Relaxed point defects in GaNi4Si7 (I-42m)

Each is one defect in a periodic cell, named by the atoms that it adds and removes. Nearby atoms may have rearranged, and its site needn't be the most stable one. Unless it was free, the lattice is the bulk crystal's, which may come from another functional.

One interstitial H atom (Ga4HNi16Si28), relaxed in r2SCAN with the lattice free:
49
Lattice="-5.3299 5.4449 0.005 -5.3326 -0.0125 -10.9054 -21.342 -0.042 -21.8049" pbc="T T T"
Si -26.662 2.643 -29.984
Si -23.989 -0.024 -27.25
Si -21.323 -0.044 -27.237
Si -23.999 2.697 -24.561
Si -21.341 -0.025 -24.514
Si -21.338 2.679 -24.531
Ni -22.728 1.358 -23.191
Ni -25.281 4.047 -23.211
Ga -21.376 5.301 -21.922
Ga -21.338 -0.027 -21.804
Si -18.66 -0.028 -21.814
Si -21.326 2.659 -21.81
H -16.15 0.956 -20.369
Ni -19.946 1.36 -20.417
Ni -22.727 3.956 -20.411
Si -18.659 -0.024 -19.077
Si -13.354 -0.026 -19.094
Si -18.654 2.687 -19.059
Si -21.401 5.311 -19.002
Ni -17.272 1.312 -17.73
Ni -20.025 4.071 -17.74
Si -13.336 -0.027 -16.361
Si -15.982 2.721 -16.353
Ga -18.656 2.692 -16.344
Ni -14.701 1.308 -14.967
Ni -17.29 4.1 -14.967
Si -13.314 2.696 -13.67
Si -13.321 -0.007 -13.637
Si -10.651 -0.02 -13.644
Ni -12.008 1.387 -12.309
Ni -14.604 4.001 -12.312
Si -10.667 2.773 -10.964
Si -8.018 -0.016 -10.908
Si -13.316 2.693 -10.903
Si -8.03 2.7 -10.907
Ni -9.378 1.385 -9.524
Ni -12.033 4.044 -9.512
Si -5.33 0.004 -8.211
Si -8.038 2.699 -8.154
Si -10.664 2.797 -8.109
Ni -6.651 1.311 -6.858
Ni -9.34 4.164 -6.822
Si -5.335 0.012 -5.45
Si -5.334 2.713 -5.463
Ga -7.993 2.724 -5.449
Ni -4.03 1.336 -4.061
Ni -6.615 4.119 -4.059
Si -2.661 -0.005 -2.732
Si -5.313 2.738 -2.727
